Relaxed structures: Ag(001) on CaMoO4(001) (scheelite structure)

The metal film is strained to fit the substrate, and the learned potential PET-MAD placed it. DFT then relaxed the substrate's upper half and the film's two nearest planes, with the rest of the film rigid.

The substrate's slab alone (16 Ca, 16 Mo and 64 O atoms), relaxed in r2SCAN+rVV10:
96
Lattice="10.404 0 0 0 10.404 0 0 0 30.0166" pbc="T T F"
O 4.338 1.443 5.5
O 9.54 1.443 5.5
O 0.867 3.76 5.501
O 6.069 3.76 5.501
O 4.338 6.645 5.5
O 9.54 6.645 5.5
O 0.867 8.961 5.501
O 6.069 8.961 5.501
Ca 2.603 0 6.517
Ca 7.804 0 6.517
Mo 0.002 2.601 6.484
Mo 5.204 2.601 6.484
Ca 2.603 5.202 6.517
Ca 7.804 5.202 6.517
Mo 0.002 7.803 6.484
Mo 5.204 7.803 6.484
O 1.293 1.712 7.385
O 6.495 1.712 7.385
O 3.912 3.489 7.385
O 9.114 3.489 7.385
O 1.293 6.915 7.385
O 6.495 6.915 7.385
O 3.912 8.691 7.385
O 9.114 8.691 7.385
O 3.952 0.84 8.303
O 9.154 0.84 8.303
O 1.252 4.361 8.304
O 6.454 4.361 8.304
O 3.952 6.042 8.303
O 9.154 6.042 8.303
O 1.252 9.563 8.304
O 6.454 9.563 8.304
Ca 2.602 2.601 9.239
Ca 7.804 2.601 9.239
Ca 2.602 7.803 9.239
Ca 7.804 7.803 9.239
Mo 0.001 0 9.254
Mo 5.203 0 9.254
Mo 0.001 5.202 9.254
Mo 5.203 5.202 9.254
O 0.794 1.262 10.218
O 5.996 1.262 10.218
O 4.408 3.94 10.218
O 9.61 3.94 10.218
O 0.794 6.464 10.218
O 5.996 6.464 10.218
O 4.408 9.142 10.218
O 9.61 9.142 10.218
O 3.402 1.24 11.126
O 8.604 1.24 11.126
O 1.799 3.962 11.125
O 7.001 3.962 11.125
O 3.402 6.443 11.126
O 8.604 6.443 11.126
O 1.799 9.164 11.125
O 7.001 9.164 11.125
Mo 2.602 0 12.104
Mo 7.803 0 12.104
Ca 0.001 2.601 12.098
Ca 5.203 2.601 12.098
Mo 2.602 5.202 12.104
Mo 7.803 5.202 12.104
Ca 0.001 7.803 12.098
Ca 5.203 7.803 12.098
O 1.35 0.854 13.045
O 6.552 0.854 13.045
O 3.854 4.347 13.044
O 9.056 4.347 13.044
O 1.35 6.056 13.045
O 6.552 6.056 13.045
O 3.854 9.549 13.044
O 9.056 9.549 13.044
O 3.889 1.703 13.953
O 9.091 1.703 13.953
O 1.316 3.499 13.951
O 6.518 3.499 13.951
O 3.889 6.905 13.953
O 9.091 6.905 13.953
O 1.316 8.7 13.951
O 6.518 8.7 13.951
Ca 0.001 0 14.825
Ca 5.203 0 14.825
Ca 0.001 5.202 14.825
Ca 5.203 5.202 14.825
Mo 2.602 2.601 14.852
Mo 7.804 2.601 14.852
Mo 2.602 7.803 14.852
Mo 7.804 7.803 14.852
O 1.731 1.451 15.838
O 6.933 1.451 15.838
O 3.472 3.753 15.838
O 8.674 3.753 15.838
O 1.731 6.653 15.838
O 6.933 6.653 15.838
O 3.472 8.955 15.838
O 8.674 8.955 15.838

The strained film alone (52 Ag atoms), relaxed in r2SCAN+rVV10:
52
Lattice="10.404 0 0 0 10.404 0 0 0 30.0166" pbc="T T F"
Ag 3.51 0.788 18.037
Ag 7.511 1.588 18.037
Ag 1.109 2.389 18.037
Ag 5.11 3.189 18.037
Ag 9.112 3.989 18.037
Ag 2.709 4.79 18.037
Ag 6.711 5.59 18.037
Ag 0.308 6.39 18.037
Ag 4.31 7.191 18.037
Ag 8.311 7.991 18.037
Ag 1.909 8.791 18.037
Ag 5.91 9.591 18.037
Ag 9.912 10.392 18.037
Ag 1.509 0.387 20.066
Ag 5.511 1.187 20.066
Ag 9.512 1.988 20.066
Ag 3.11 2.788 20.066
Ag 7.111 3.588 20.066
Ag 0.709 4.388 20.066
Ag 4.71 5.189 20.066
Ag 8.712 5.989 20.066
Ag 2.309 6.789 20.066
Ag 6.311 7.59 20.066
Ag 10.313 8.39 20.066
Ag 3.91 9.19 20.066
Ag 7.912 9.991 20.066
Ag 3.51 0.787 22.148
Ag 7.512 1.587 22.148
Ag 1.109 2.388 22.148
Ag 5.111 3.188 22.148
Ag 9.113 3.988 22.148
Ag 2.71 4.789 22.148
Ag 6.712 5.589 22.148
Ag 0.309 6.389 22.148
Ag 4.311 7.19 22.148
Ag 8.312 7.99 22.148
Ag 1.91 8.79 22.148
Ag 5.911 9.591 22.148
Ag 9.913 10.391 22.148
Ag 1.51 0.387 24.186
Ag 5.511 1.187 24.186
Ag 9.513 1.988 24.186
Ag 3.11 2.788 24.186
Ag 7.112 3.588 24.186
Ag 0.709 4.389 24.186
Ag 4.711 5.189 24.186
Ag 8.712 5.989 24.186
Ag 2.31 6.789 24.186
Ag 6.311 7.59 24.186
Ag 10.313 8.39 24.186
Ag 3.911 9.19 24.186
Ag 7.912 9.991 24.186
